Relaxed point defects in Sr4Ti3O10 (I4/mmm)

Each is one defect in a periodic cell, named by the atoms that it adds and removes. Nearby atoms may have rearranged, and its site needn't be the most stable one. Unless it was free, the lattice is the bulk crystal's, which may come from another functional.

Si in place of one Ti atom (O50SiSr20Ti14, charge +2, atomic moments summing to 1.8 μB), loosely relaxed in r2SCAN:
85
Lattice="7.8092 3.9046 0 3.9046 -7.8092 0 1.9523 1.9523 -14.0721" pbc="T T T"
O 5.859 -5.858 -12.305
Sr 7.812 0 -12.151
Sr 7.821 -3.897 -12.144
O 5.87 -2.002 -12.141
O 9.811 -1.945 -12.144
Sr 3.914 -0.013 -12.147
Sr 11.708 0.012 -12.147
O 5.814 1.941 -12.143
O 9.754 2 -12.145
Sr 7.801 3.897 -12.146
O 5.865 -3.921 -10.211
O 9.767 -3.905 -10.179
O 3.909 -1.952 -10.178
O 7.825 -1.951 -10.188
O 11.734 -1.95 -10.213
O 5.862 -0.012 -10.189
O 9.766 0.012 -10.19
O 3.893 1.949 -10.212
O 7.801 1.952 -10.188
O 9.762 3.92 -10.211
Ti 5.862 -5.856 -10.107
Ti 5.862 -1.954 -10.131
Ti 9.767 -1.949 -10.136
Ti 5.858 1.952 -10.136
Ti 9.765 1.955 -10.136
Sr 3.903 -3.902 -8.376
Sr 7.823 -3.895 -8.376
Sr 3.913 -0.008 -8.375
Sr 7.81 0.001 -8.379
Sr 7.806 3.899 -8.382
O 5.861 -5.859 -8.214
O 5.87 -1.978 -8.201
O 9.795 -1.941 -8.203
O 5.836 1.943 -8.203
O 9.754 1.977 -8.204
O 3.915 -3.934 -5.871
O 7.832 -3.9 -5.872
O 3.874 -0.015 -5.871
O 7.799 0.023 -5.874
O 7.809 3.902 -5.863
Sr 5.864 -5.855 -5.695
Sr 5.859 -1.958 -5.696
Sr 9.753 -1.947 -5.698
Sr 5.844 1.939 -5.7
Sr 9.767 1.945 -5.699
Ti 7.806 3.9 -3.97
O 3.907 -5.876 -3.865
Ti 3.903 -3.911 -3.939
O 5.867 -3.909 -3.887
Ti 7.811 -3.907 -3.939
O 9.775 -3.906 -3.864
O 3.903 -1.968 -3.885
O 7.806 -1.944 -3.885
O 1.935 -0.006 -3.863
Ti 3.901 -0.006 -3.938
O 5.843 -0.004 -3.887
Ti 7.807 -0.003 -3.942
O 9.76 -0.003 -3.897
O 3.901 1.949 -3.896
O 7.803 1.965 -3.865
Sr 5.867 -5.852 -1.929
O 3.916 -3.956 -1.93
O 7.856 -3.899 -1.931
Sr 1.959 -1.968 -1.929
Sr 5.857 -1.955 -1.924
Sr 9.754 -1.941 -1.929
O 3.858 -0.013 -1.93
O 7.799 0.045 -1.933
Sr 5.847 1.942 -1.931
O 7.809 3.902 -1.771
O 3.908 -5.986 -0.001
O 1.954 -3.907 -0.002
Ti 3.909 -3.917 0.001
O 5.88 -3.917 -0.001
Ti 7.824 -3.906 -0.002
O 9.886 -3.903 -0.002
O 3.897 -1.977 -0.001
O 7.82 -1.932 -0.002
Si 0.001 -0.002 -0.002
O 1.832 -0.007 -0.002
Ti 3.889 0.001 0
O 5.838 0.008 -0.002
Ti 7.805 0.011 -0.003
O 3.906 1.95 -0.001
O 7.809 2.076 -0.002

Si in place of one Ti atom (O50SiSr20Ti14, charge +1, atomic moments summing to 0.9 μB), loosely relaxed in r2SCAN:
85
Lattice="7.8092 3.9046 0 3.9046 -7.8092 0 1.9523 1.9523 -14.0721" pbc="T T T"
O 5.859 -4.048 -14.07
O 3.907 -1.956 -14.069
Ti 5.869 -1.962 -14.071
Ti 9.815 -1.956 -14.07
O 11.807 -1.952 -14.068
O 3.814 1.946 -14.07
Ti 5.801 1.955 -14.07
O 5.86 -5.859 -12.281
Sr 7.822 -3.913 -12.156
Sr 3.908 0.009 -12.156
Sr 7.809 0 -12.16
Sr 11.714 -0.013 -12.154
Sr 7.799 3.912 -12.156
O 5.871 -2.005 -12.136
O 9.777 -1.944 -12.128
O 5.848 1.938 -12.129
O 9.755 2.001 -12.138
O 5.866 -3.921 -10.211
O 9.766 -3.907 -10.169
O 3.908 -1.954 -10.173
O 7.819 -1.954 -10.165
O 11.726 -1.952 -10.198
O 5.864 -0.016 -10.183
O 9.762 0.012 -10.18
O 3.9 1.947 -10.198
O 7.809 1.953 -10.166
O 9.765 3.917 -10.209
Ti 5.86 -5.856 -10.136
Ti 5.858 -1.953 -10.134
Ti 9.762 -1.953 -10.14
Ti 5.861 1.952 -10.139
Ti 9.766 1.953 -10.136
Sr 3.907 -3.914 -8.385
Sr 7.821 -3.905 -8.378
Sr 3.918 -0.001 -8.377
Sr 7.804 0.004 -8.377
Sr 7.805 3.907 -8.379
O 5.863 -5.863 -8.216
O 5.861 -1.987 -8.194
O 9.787 -1.938 -8.19
O 5.84 1.944 -8.191
O 9.765 1.98 -8.193
O 3.909 -3.938 -5.878
O 7.819 -3.904 -5.877
O 3.883 -0.014 -5.878
O 7.811 0.026 -5.876
O 7.808 3.901 -5.856
Sr 5.858 -5.867 -5.688
Sr 5.858 -1.953 -5.692
Sr 9.758 -1.96 -5.688
Sr 5.849 1.944 -5.694
Sr 9.763 1.958 -5.686
O 3.906 -5.876 -3.858
Ti 3.902 -3.91 -3.933
O 5.861 -3.911 -3.901
Ti 7.807 -3.909 -3.928
O 9.771 -3.908 -3.874
O 3.906 -1.971 -3.889
O 7.804 -1.944 -3.888
O 1.942 -0.007 -3.871
Ti 3.905 -0.004 -3.93
O 5.85 -0.003 -3.897
Ti 7.809 -0.004 -3.934
O 9.761 -0.005 -3.901
O 3.902 1.947 -3.898
O 7.805 1.964 -3.858
Ti 7.808 3.901 -3.938
Sr 5.867 -5.865 -1.913
O 3.91 -3.961 -1.934
O 7.829 -3.898 -1.94
Sr 5.856 -1.956 -1.91
Sr 9.76 -1.967 -1.912
Sr 1.954 -1.946 -1.913
O 3.885 -0.017 -1.941
O 7.805 0.047 -1.935
Sr 5.844 1.958 -1.91
O 7.811 3.901 -1.788
O 5.872 -3.925 -0.001
O 3.905 -1.979 0
O 7.814 -1.933 0.001
O 5.847 0.014 -0.003
Ti 7.794 0.008 0.001
O 3.905 1.947 0.001
O 7.812 2.09 0.001
Si 7.809 3.901 0.001

Si in place of one Ti atom (O100SiSr40Ti29), relaxed in r2SCAN:
170
Lattice="11.7138 -3.9046 0 -3.9046 -11.7138 0 1.9523 1.9523 -14.0721" pbc="T T T"
Ti 1.952 -9.761 -14.071
O 3.9 -9.761 -14.069
Ti 5.856 -9.763 -14.07
O 7.808 -9.763 -14.07
O 1.952 -7.808 -14.068
O 5.856 -7.811 -14.071
O 9.762 -7.814 -14.068
O -0.002 -5.858 -14.069
Ti 5.857 -5.857 -14.07
Ti 9.763 -5.858 -14.069
O 11.716 -5.857 -14.071
O 1.952 -3.9 -14.07
O 9.761 -3.907 -14.07
O 3.906 -1.951 -14.069
Ti 5.858 -1.951 -14.069
O 7.814 -1.954 -14.069
O 5.858 0.002 -14.07
O 9.761 -11.721 -14.043
Ti -1.951 -9.762 -14.029
O -0.006 -9.762 -14.044
O 11.721 -1.953 -14.047
O 1.953 0.006 -14.046
Sr 3.905 -11.715 -12.135
Sr 7.821 -11.732 -12.127
O 1.937 -9.759 -12.115
O 5.846 -9.764 -12.115
O 9.758 -9.779 -12.114
Sr -0.013 -7.827 -12.125
Sr 3.898 -7.812 -12.139
Sr 7.81 -7.815 -12.14
O 5.856 -5.857 -12.117
O 9.763 -5.868 -12.116
O 1.952 -5.846 -12.116
Sr 0 -3.906 -12.136
Sr 3.903 -3.899 -12.14
Sr 7.816 -3.904 -12.139
Sr 11.728 -3.89 -12.127
O 5.868 -1.952 -12.115
O 9.777 -1.956 -12.115
O 1.955 -1.937 -12.114
Sr 3.893 0.017 -12.126
O -1.953 -9.764 -12.002
O 7.921 -13.666 -10.191
O 9.761 -11.822 -10.192
O 1.938 -11.711 -10.166
O 5.874 -11.718 -10.165
Si -1.95 -9.762 -10.176
O -0.109 -9.763 -10.19
O 3.882 -9.768 -10.158
O 7.813 -9.778 -10.169
O 1.935 -7.811 -10.167
O 5.859 -7.811 -10.165
O 9.768 -7.833 -10.159
O -0.004 -5.872 -10.167
O 3.903 -5.859 -10.164
O 7.813 -5.857 -10.163
O 11.72 -5.842 -10.167
O 1.948 -3.88 -10.16
O 5.856 -3.902 -10.164
O 9.78 -3.902 -10.169
O 3.904 -1.935 -10.168
O 7.836 -1.947 -10.159
O 1.953 0.108 -10.191
Ti 1.902 -9.763 -10.139
Ti 5.85 -9.763 -10.13
Ti 9.763 -9.818 -10.138
Ti 5.858 -5.857 -10.129
Ti 9.767 -5.869 -10.13
Ti 1.951 -5.845 -10.131
Ti 9.817 -1.952 -10.141
Ti 1.955 -1.897 -10.138
Ti 5.87 -1.95 -10.13
Sr 3.903 -11.714 -8.387
Sr 7.842 -11.747 -8.4
Sr -0.033 -7.841 -8.4
Sr 3.89 -7.817 -8.384
Sr 7.814 -7.829 -8.384
Sr 0.002 -3.904 -8.386
Sr 3.899 -3.887 -8.383
Sr 7.829 -3.899 -8.385
Sr 11.745 -3.872 -8.398
Sr 3.874 0.032 -8.399
O -1.953 -9.762 -8.349
O 1.898 -9.76 -8.191
O 5.843 -9.764 -8.185
O 9.759 -9.812 -8.192
O 5.856 -5.855 -8.183
O 9.761 -5.872 -8.185
O 1.952 -5.843 -8.186
O 5.871 -1.954 -8.185
O 9.812 -1.954 -8.192
O 1.953 -1.902 -8.191
O -0.019 -11.695 -5.9
O 3.904 -11.715 -5.898
O 7.82 -11.736 -5.901
O -0.015 -7.819 -5.901
O 3.902 -7.811 -5.899
O 7.814 -7.816 -5.896
O 0.002 -3.899 -5.897
O 3.905 -3.899 -5.896
O 7.82 -3.905 -5.896
O 11.733 -3.891 -5.891
Sr 5.862 -13.672 -5.704
Sr -1.954 -9.76 -5.745
Sr 1.949 -9.76 -5.705
Sr 5.857 -9.765 -5.706
Sr 9.759 -9.769 -5.705
Sr 1.949 -5.857 -5.705
Sr 5.857 -5.858 -5.702
Sr 9.769 -5.854 -5.703
Sr 1.954 -1.946 -5.704
Sr 5.855 -1.948 -5.705
O 7.814 -13.669 -3.904
Ti -0.007 -11.71 -3.946
O 1.947 -11.712 -3.913
Ti 3.903 -11.716 -3.943
O 5.857 -11.718 -3.915
Ti 7.81 -11.719 -3.946
O -0.006 -9.76 -3.911
O 3.905 -9.763 -3.912
O 7.809 -9.767 -3.912
O -1.955 -7.814 -3.911
Ti -0.006 -7.811 -3.946
O 1.948 -7.809 -3.916
Ti 3.903 -7.81 -3.946
O 5.856 -7.81 -3.915
Ti 7.808 -7.811 -3.943
O 9.762 -7.809 -3.911
O -0.003 -5.856 -3.913
O 3.904 -5.857 -3.915
O 7.811 -5.859 -3.912
Ti 0 -3.904 -3.943
O 1.952 -3.906 -3.91
Ti 3.904 -3.904 -3.943
O 5.859 -3.904 -3.911
Ti 7.811 -3.905 -3.945
O 9.766 -3.903 -3.906
Ti 11.717 -3.902 -3.934
O 7.807 -1.953 -3.911
O 0.003 -1.949 -3.908
O 3.902 -1.949 -3.914
O 1.95 0.006 -3.904
O -0.012 -11.71 -1.953
O 3.901 -11.714 -1.955
O 7.808 -11.726 -1.953
O -0.002 -7.806 -1.956
O 3.903 -7.809 -1.957
O 7.809 -7.816 -1.955
O 0.002 -3.893 -1.952
O 3.91 -3.902 -1.954
O 7.822 -3.907 -1.953
Sr 5.861 -13.671 -1.92
Sr -1.956 -9.765 -1.922
Sr 1.951 -9.759 -1.928
Sr 5.854 -9.763 -1.927
Sr 9.761 -9.76 -1.926
Sr 1.956 -5.857 -1.928
Sr 5.858 -5.859 -1.929
Sr 9.765 -5.853 -1.921
O 11.717 -3.903 -1.925
Sr 5.856 -1.951 -1.927
Sr 1.95 -1.949 -1.919
O 3.904 -13.668 0.001
Ti 7.809 -11.715 0.001
Ti -0.002 -7.809 0.001
O 1.951 -7.81 0
O 5.858 -7.809 0.001
O 3.905 -5.856 0
Ti 0.001 -3.904 0.001
Ti 7.81 -3.906 0
